Relaxed point defects in YAlS3 (Pnma)

Each is one defect in a periodic cell, named by the atoms that it adds and removes. Nearby atoms may have rearranged, and its site needn't be the most stable one. Unless it was free, the lattice is the bulk crystal's, which may come from another functional.

Be in place of one Al atom (Al15BeS48Y16, charge -1), loosely relaxed in r2SCAN:
80
Lattice="0 0 12.5106 -6.7927 -9.0489 6.2553 6.7927 -9.0489 6.2553" pbc="T T T"
Al 0.022 -4.525 3.149
S 0.135 -2.305 3.789
S 2.148 -5.077 4.297
S -1.261 -5.066 5.109
Y 0.678 -6.805 6.037
Al -3.465 -9.061 6.282
Al 3.381 -4.525 6.263
Y -0.671 -2.257 6.352
S -3.579 -6.768 7.02
S 3.197 -6.777 7.013
S 1.184 -9.563 7.384
S 1.232 -3.992 7.412
S -5.536 -9.475 7.469
S -2.168 -9.567 8.233
S 4.533 -9.519 8.181
S -2.137 -3.981 8.214
S -0.18 -6.787 8.619
Y 2.708 -11.282 9.122
Y -4.15 -11.277 9.167
Al -0.031 -9.06 9.377
Al -0.007 -4.506 9.404
Al -0.007 -0.027 9.397
Be -6.481 -8.661 9.534
Y 4.122 -6.88 9.574
Y -2.701 -6.788 9.591
S 0.185 -11.313 10.146
S 0.191 -2.269 10.231
S 2.14 -8.537 10.549
S 2.165 -5.076 10.519
S 2.131 -14.106 10.55
S -4.609 -8.525 10.554
S 5.633 -8.573 11.287
S -1.265 -5.097 11.343
S -1.248 -14.096 11.36
S -1.251 -8.542 11.369
S -3.223 -11.312 11.739
S 3.568 -11.31 11.72
Y 0.688 -15.853 12.301
Y 0.695 -6.798 12.285
Al 3.39 -13.564 12.513
Al -3.401 -9.051 12.548
Al 3.434 -9.047 12.49
Al -3.376 -4.526 12.499
Al 3.382 -4.533 12.503
Y -0.697 -11.308 12.724
Y -0.688 -2.158 12.887
S -3.595 -6.792 13.301
S 3.218 -6.8 13.278
S 1.252 -4.004 13.642
S 1.255 -13.029 13.669
S -5.543 -9.593 13.675
S 1.245 -9.571 13.669
S -2.141 -13.047 14.473
S -2.15 -9.588 14.494
S 4.667 -9.585 14.452
S -2.169 -4.01 14.471
S -0.141 -15.82 14.892
S -0.194 -6.784 14.866
Y -4.101 -11.332 15.427
Y 2.72 -11.302 15.411
Al 0.001 -13.576 15.643
Al -0.008 -9.054 15.645
Y -2.715 -6.782 15.878
Y 4.086 -6.793 15.867
S 0.197 -11.321 16.424
S 2.15 -14.109 16.803
S -4.651 -8.531 16.791
S 2.146 -8.545 16.784
S -1.265 -14.118 17.607
S -1.265 -8.529 17.605
S 5.534 -8.519 17.6
S -3.22 -11.314 17.999
S 3.622 -11.33 17.972
Y 0.68 -15.843 18.55
Al 3.348 -9.082 18.773
Y -0.72 -11.32 18.993
S 1.237 -13.044 19.914
S -2.174 -13.046 20.745
S -0.193 -15.84 21.122
Al -0.009 -13.575 21.886

Be in place of one Al atom (Al15BeS48Y16, charge +1), loosely relaxed in r2SCAN:
80
Lattice="0 0 12.5106 -6.7927 -9.0489 6.2553 6.7927 -9.0489 6.2553" pbc="T T T"
S 0.647 -1.034 2.259
S 0.201 -2.411 3.756
S 2.185 -5.057 4.217
S -1.183 -4.959 5.044
Y 0.713 -6.705 6.056
Al -3.366 -4.488 6.231
Al 3.387 -4.517 6.261
Y -0.686 -2.148 6.459
S -3.596 -6.819 7.019
S 3.22 -6.766 6.973
S 1.095 -9.571 7.375
S 1.228 -3.987 7.364
S -2.246 -9.607 8.204
S 4.4 -9.53 8.152
S -2.12 -3.978 8.172
S -0.204 -6.786 8.611
Y 2.665 -11.276 9.146
Y -3.944 -11.538 9.255
Al -0.064 -9.056 9.373
Al 0.008 -4.521 9.361
Al 0.019 -0.035 9.445
Y 4.131 -6.927 9.524
Y -2.719 -6.753 9.611
S 0.125 -11.304 10.141
S 0.215 -2.282 10.168
S 2.196 -5.065 10.45
S 2.187 -14.016 10.511
S 2.122 -8.531 10.532
S -4.592 -8.42 10.664
S -1.292 -14.069 11.306
S 5.666 -8.566 11.349
S -1.264 -5.022 11.327
S -1.261 -8.51 11.361
S 3.607 -11.269 11.722
S -3.235 -11.287 11.81
Y 0.691 -15.685 12.181
Y 0.697 -6.753 12.203
Al 3.395 -4.56 12.426
Al 3.366 -9.036 12.508
Al -3.373 -8.983 12.586
Y -0.695 -11.311 12.741
Y -0.832 -2.211 12.7
S 3.201 -6.804 13.267
S -3.564 -6.745 13.335
S 1.261 -13.069 13.612
S 1.266 -9.606 13.647
S 1.262 -3.993 13.558
S -5.506 -9.563 13.737
S -2.154 -3.973 14.441
S -2.114 -13.075 14.452
S -2.14 -9.57 14.518
S 4.651 -9.548 14.499
S -0.11 -15.867 14.814
S -0.212 -6.825 14.774
Y -4.056 -11.366 15.403
Y 2.704 -11.339 15.371
Al 0.051 -4.643 15.471
Al 0.014 -13.619 15.6
Al 0.037 -9.068 15.59
Y 4.114 -6.85 15.854
Y -2.707 -6.743 15.878
Be 0.282 -17.494 16.031
S 0.173 -11.322 16.367
S 2.141 -14.08 16.778
S 2.125 -8.504 16.785
S -4.646 -8.504 16.94
S -1.256 -14.137 17.554
S -1.167 -8.443 17.556
S 5.637 -8.582 17.695
S 3.495 -11.315 17.946
S -3.262 -11.271 18.012
Y 0.7 -15.781 18.639
Al -3.102 -8.959 18.643
Al 3.392 -13.561 18.753
Al 3.219 -9.095 18.79
Y -0.712 -11.387 18.938
S 1.235 -13.063 19.903
S -2.106 -13.136 20.655
S -0.127 -15.85 21.218
Al -0.009 -13.551 21.87
